Relaxed crystal structures

CaAl4As4S (R-3m), relaxed in r2SCAN:
{"group": "R-3m", "cell": {"a": 3.878, "c": 49.379}, "sites": [["Ca", "3a", 0, 0, 0], ["Al", "6c", 0, 0, 0.0638], ["Al", "6c", 0, 0, 0.2006], ["As", "6c", 0, 0, 0.112], ["As", "6c", 0, 0, 0.2922], ["S", "3b", 0, 0, 0.5]]}

CaAl4As4S (P3m1), relaxed in r2SCAN:
{"group": "P3m1", "cell": {"a": 4.024, "c": 16.479}, "sites": [["Ca", "1c", "2/3", "1/3", 0], ["S", "1a", 0, 0, 0.0837], ["Al", "1a", 0, 0, 0.22], ["As", "1b", "1/3", "2/3", 0.2696], ["Al", "1b", "1/3", "2/3", 0.4182], ["As", "1c", "2/3", "1/3", 0.4682], ["Al", "1c", "2/3", "1/3", 0.6169], ["As", "1a", 0, 0, 0.6667], ["Al", "1a", 0, 0, 0.815], ["As", "1b", "1/3", "2/3", 0.8714]]}

CaAl4As4S (P3m1), relaxed in r2SCAN:
{"group": "P3m1", "cell": {"a": 4.018, "c": 131.293}, "sites": [["Ca", "1c", "2/3", "1/3", 0], ["S", "1a", 0, 0, 0.0118], ["Ca", "1b", "1/3", "2/3", 0.025], ["S", "1c", "2/3", "1/3", 0.0369], ["Ca", "1a", 0, 0, 0.0501], ["S", "1b", "1/3", "2/3", 0.0621], ["Ca", "1c", "2/3", "1/3", 0.0752], ["S", "1a", 0, 0, 0.0872], ["Ca", "1b", "1/3", "2/3", 0.1003], ["S", "1c", "2/3", "1/3", 0.1123], ["Ca", "1a", 0, 0, 0.1254], ["S", "1b", "1/3", "2/3", 0.1374], ["Ca", "1c", "2/3", "1/3", 0.1505], ["S", "1a", 0, 0, 0.1625], ["Ca", "1b", "1/3", "2/3", 0.1757], ["S", "1c", "2/3", "1/3", 0.1868], ["Al", "1c", "2/3", "1/3", 0.2036], ["As", "1a", 0, 0, 0.2103], ["Al", "1a", 0, 0, 0.2289], ["As", "1b", "1/3", "2/3", 0.2353], ["Al", "1b", "1/3", "2/3", 0.254], ["As", "1c", "2/3", "1/3", 0.2603], ["Al", "1c", "2/3", "1/3", 0.279], ["As", "1a", 0, 0, 0.2853], ["Al", "1a", 0, 0, 0.304], ["As", "1b", "1/3", "2/3", 0.3102], ["Al", "1b", "1/3", "2/3", 0.3289], ["As", "1c", "2/3", "1/3", 0.3352], ["Al", "1c", "2/3", "1/3", 0.3539], ["As", "1a", 0, 0, 0.3601], ["Al", "1a", 0, 0, 0.3788], ["As", "1b", "1/3", "2/3", 0.3851], ["Al", "1b", "1/3", "2/3", 0.4038], ["As", "1c", "2/3", "1/3", 0.4101], ["Al", "1c", "2/3", "1/3", 0.4288], ["As", "1a", 0, 0, 0.435], ["Al", "1a", 0, 0, 0.4537], ["As", "1b", "1/3", "2/3", 0.46], ["Al", "1b", "1/3", "2/3", 0.4787], ["As", "1c", "2/3", "1/3", 0.4849], ["Al", "1c", "2/3", "1/3", 0.5036], ["As", "1a", 0, 0, 0.5099], ["Al", "1a", 0, 0, 0.5286], ["As", "1b", "1/3", "2/3", 0.5348], ["Al", "1b", "1/3", "2/3", 0.5535], ["As", "1c", "2/3", "1/3", 0.5598], ["Al", "1c", "2/3", "1/3", 0.5785], ["As", "1a", 0, 0, 0.5848], ["Al", "1a", 0, 0, 0.6035], ["As", "1b", "1/3", "2/3", 0.6097], ["Al", "1b", "1/3", "2/3", 0.6284], ["As", "1c", "2/3", "1/3", 0.6347], ["Al", "1c", "2/3", "1/3", 0.6534], ["As", "1a", 0, 0, 0.6596], ["Al", "1a", 0, 0, 0.6783], ["As", "1b", "1/3", "2/3", 0.6846], ["Al", "1b", "1/3", "2/3", 0.7033], ["As", "1c", "2/3", "1/3", 0.7095], ["Al", "1c", "2/3", "1/3", 0.7282], ["As", "1a", 0, 0, 0.7345], ["Al", "1a", 0, 0, 0.7532], ["As", "1b", "1/3", "2/3", 0.7595], ["Al", "1b", "1/3", "2/3", 0.7782], ["As", "1c", "2/3", "1/3", 0.7844], ["Al", "1c", "2/3", "1/3", 0.8031], ["As", "1a", 0, 0, 0.8094], ["Al", "1a", 0, 0, 0.8281], ["As", "1b", "1/3", "2/3", 0.8343], ["Al", "1b", "1/3", "2/3", 0.853], ["As", "1c", "2/3", "1/3", 0.8593], ["Al", "1c", "2/3", "1/3", 0.878], ["As", "1a", 0, 0, 0.8842], ["Al", "1a", 0, 0, 0.9029], ["As", "1b", "1/3", "2/3", 0.9092], ["Al", "1b", "1/3", "2/3", 0.9279], ["As", "1c", "2/3", "1/3", 0.9341], ["Al", "1c", "2/3", "1/3", 0.9528], ["As", "1a", 0, 0, 0.959], ["Al", "1a", 0, 0, 0.9776], ["As", "1b", "1/3", "2/3", 0.9846]]}

CaAl4As4S (Pmn21), relaxed in r2SCAN:
{"group": "Pmn2_1", "cell": {"a": 4.013, "b": 80.494, "c": 5.698}, "sites": [["As", "2a", 0, 0.9875, 0.0002], ["Al", "2a", 0, 0.0125, 0.75], ["As", "2a", 0, 0.0374, 0.0002], ["Al", "2a", 0, 0.9626, 0.75], ["As", "2a", 0, 0.9377, 0.0002], ["Al", "2a", 0, 0.0623, 0.75], ["As", "2a", 0, 0.0872, 0.0002], ["Al", "2a", 0, 0.9128, 0.75], ["As", "2a", 0, 0.8879, 0.0002], ["Al", "2a", 0, 0.1121, 0.75], ["As", "2a", 0, 0.137, 0.0002], ["Al", "2a", 0, 0.863, 0.75], ["As", "2a", 0, 0.8381, 0.0002], ["Al", "2a", 0, 0.1619, 0.75], ["As", "2a", 0, 0.1868, 0.0002], ["Al", "2a", 0, 0.8132, 0.75], ["As", "2a", 0, 0.7883, 0.0001], ["Al", "2a", 0, 0.2117, 0.75], ["As", "2a", 0, 0.2366, 0.0002], ["Al", "2a", 0, 0.7634, 0.75], ["As", "2a", 0, 0.7384, 0.0001], ["Al", "2a", 0, 0.2615, 0.75], ["As", "2a", 0, 0.2864, 0.0002], ["Al", "2a", 0, 0.7135, 0.75], ["As", "2a", 0, 0.6886, 0.0002], ["Al", "2a", 0, 0.3113, 0.7501], ["As", "2a", 0, 0.3361, 0], ["Al", "2a", 0, 0.6637, 0.7492], ["As", "2a", 0, 0.6388, 0.0041], ["Al", "2a", 0, 0.3612, 0.7535], ["As", "2a", 0, 0.3863, -0.0126], ["Al", "2a", 0, 0.6148, 0.7442], ["S", "2a", 0, 0.5875, 0.8756], ["Ca", "2a", 0, 0.5869, 0.359], ["S", "2a", 0, 0.4378, 0.8646], ["Ca", "2a", 0, 0.437, 0.3633], ["S", "2a", 0, 0.5378, 0.8646], ["Ca", "2a", 0, 0.5373, 0.3645], ["S", "2a", 0, 0.4876, 0.8646], ["Ca", "2a", 0, 0.4873, 0.3646]]}

CaAl4As4S (Amm2), relaxed in r2SCAN:
{"group": "Amm2", "cell": {"a": 3.924, "b": 17.874, "c": 6.57}, "sites": [["Ca", "2b", 0.5, 0, 0.54], ["S", "2a", 0, 0, 0.8483], ["Al", "4d", 0, 0.1182, -0.0125], ["As", "4d", 0, 0.1158, 0.357], ["Al", "4e", 0.5, 0.189, 0.4665], ["As", "4e", 0.5, 0.1815, 0.8453]]}

CaAl4As4S (P63mc), relaxed in r2SCAN:
{"group": "P6_3mc", "cell": {"a": 4.025, "c": 32.952}, "sites": [["Ca", "2b", "1/3", "2/3", 0], ["S", "2a", 0, 0, 0.0417], ["Al", "2a", 0, 0, 0.1098], ["As", "2b", "1/3", "2/3", 0.1346], ["Al", "2b", "1/3", "2/3", 0.209], ["As", "2b", "1/3", "2/3", 0.734], ["Al", "2b", "1/3", "2/3", 0.8083], ["As", "2a", 0, 0, 0.3332], ["Al", "2a", 0, 0, 0.4074], ["As", "2b", "1/3", "2/3", 0.4356]]}

CaAl4As4S (Pmm2), relaxed in r2SCAN:
{"group": "Pmm2", "cell": {"a": 4.009, "b": 4.016, "c": 114.543}, "sites": [["As", "1a", 0, 0, 0], ["Al", "1c", 0.5, 0, 0.0137], ["As", "1d", 0.5, 0.5, 0.0258], ["Al", "1b", 0, 0.5, 0.0382], ["As", "1a", 0, 0, 0.0505], ["Al", "1c", 0.5, 0, 0.063], ["As", "1d", 0.5, 0.5, 0.0753], ["Al", "1b", 0, 0.5, 0.0877], ["As", "1a", 0, 0, 0.1], ["Al", "1c", 0.5, 0, 0.1125], ["As", "1d", 0.5, 0.5, 0.1248], ["Al", "1b", 0, 0.5, 0.1373], ["As", "1a", 0, 0, 0.1496], ["Al", "1c", 0.5, 0, 0.1621], ["As", "1d", 0.5, 0.5, 0.1744], ["Al", "1b", 0, 0.5, 0.1869], ["As", "1a", 0, 0, 0.1992], ["Al", "1c", 0.5, 0, 0.2117], ["As", "1d", 0.5, 0.5, 0.224], ["Al", "1b", 0, 0.5, 0.2365], ["As", "1a", 0, 0, 0.2488], ["Al", "1c", 0.5, 0, 0.2613], ["As", "1d", 0.5, 0.5, 0.2736], ["Al", "1b", 0, 0.5, 0.2861], ["As", "1a", 0, 0, 0.2984], ["Al", "1c", 0.5, 0, 0.3109], ["As", "1d", 0.5, 0.5, 0.3232], ["Al", "1b", 0, 0.5, 0.3357], ["As", "1a", 0, 0, 0.348], ["Al", "1c", 0.5, 0, 0.3605], ["As", "1d", 0.5, 0.5, 0.3728], ["Al", "1b", 0, 0.5, 0.3853], ["As", "1a", 0, 0, 0.3976], ["Al", "1c", 0.5, 0, 0.4101], ["As", "1d", 0.5, 0.5, 0.4224], ["Al", "1b", 0, 0.5, 0.4349], ["As", "1a", 0, 0, 0.4472], ["Al", "1c", 0.5, 0, 0.4597], ["As", "1d", 0.5, 0.5, 0.472], ["Al", "1b", 0, 0.5, 0.4845], ["As", "1a", 0, 0, 0.4968], ["Al", "1c", 0.5, 0, 0.5093], ["As", "1d", 0.5, 0.5, 0.5216], ["Al", "1b", 0, 0.5, 0.5341], ["As", "1a", 0, 0, 0.5464], ["Al", "1c", 0.5, 0, 0.5589], ["As", "1d", 0.5, 0.5, 0.5712], ["Al", "1b", 0, 0.5, 0.5837], ["As", "1a", 0, 0, 0.596], ["Al", "1c", 0.5, 0, 0.6085], ["As", "1d", 0.5, 0.5, 0.6208], ["Al", "1b", 0, 0.5, 0.6333], ["As", "1a", 0, 0, 0.6456], ["Al", "1c", 0.5, 0, 0.6581], ["As", "1d", 0.5, 0.5, 0.6704], ["Al", "1b", 0, 0.5, 0.6829], ["As", "1a", 0, 0, 0.6952], ["Al", "1c", 0.5, 0, 0.7077], ["As", "1d", 0.5, 0.5, 0.72], ["Al", "1b", 0, 0.5, 0.7325], ["As", "1a", 0, 0, 0.7448], ["Al", "1c", 0.5, 0, 0.7574], ["As", "1d", 0.5, 0.5, 0.7695], ["Al", "1b", 0, 0.5, 0.7823], ["S", "1a", 0, 0, 0.792], ["Ca", "1a", 0, 0, 0.8171], ["S", "1d", 0.5, 0.5, 0.8184], ["Ca", "1d", 0.5, 0.5, 0.8422], ["S", "1a", 0, 0, 0.8435], ["Ca", "1a", 0, 0, 0.8673], ["S", "1d", 0.5, 0.5, 0.8687], ["Ca", "1d", 0.5, 0.5, 0.8925], ["S", "1a", 0, 0, 0.8939], ["Ca", "1a", 0, 0, 0.9177], ["S", "1d", 0.5, 0.5, 0.919], ["Ca", "1d", 0.5, 0.5, 0.9428], ["S", "1a", 0, 0, 0.9442], ["Ca", "1a", 0, 0, 0.968], ["S", "1d", 0.5, 0.5, 0.9693], ["Ca", "1d", 0.5, 0.5, 0.993]]}

CaAl4As4S (P3m1), relaxed in r2SCAN:
{"group": "P3m1", "cell": {"a": 4.023, "c": 32.872}, "sites": [["Ca", "1c", "2/3", "1/3", 0], ["S", "1a", 0, 0, 0.045], ["Ca", "1b", "1/3", "2/3", 0.1007], ["S", "1c", "2/3", "1/3", 0.1429], ["Al", "1c", "2/3", "1/3", 0.2111], ["As", "1a", 0, 0, 0.236], ["Al", "1a", 0, 0, 0.3104], ["As", "1b", "1/3", "2/3", 0.3356], ["Al", "1b", "1/3", "2/3", 0.41], ["As", "1c", "2/3", "1/3", 0.4351], ["Al", "1c", "2/3", "1/3", 0.5096], ["As", "1a", 0, 0, 0.5347], ["Al", "1a", 0, 0, 0.6091], ["As", "1b", "1/3", "2/3", 0.6343], ["Al", "1b", "1/3", "2/3", 0.7087], ["As", "1c", "2/3", "1/3", 0.7338], ["Al", "1c", "2/3", "1/3", 0.8083], ["As", "1a", 0, 0, 0.8333], ["Al", "1a", 0, 0, 0.9076], ["As", "1b", "1/3", "2/3", 0.936]]}
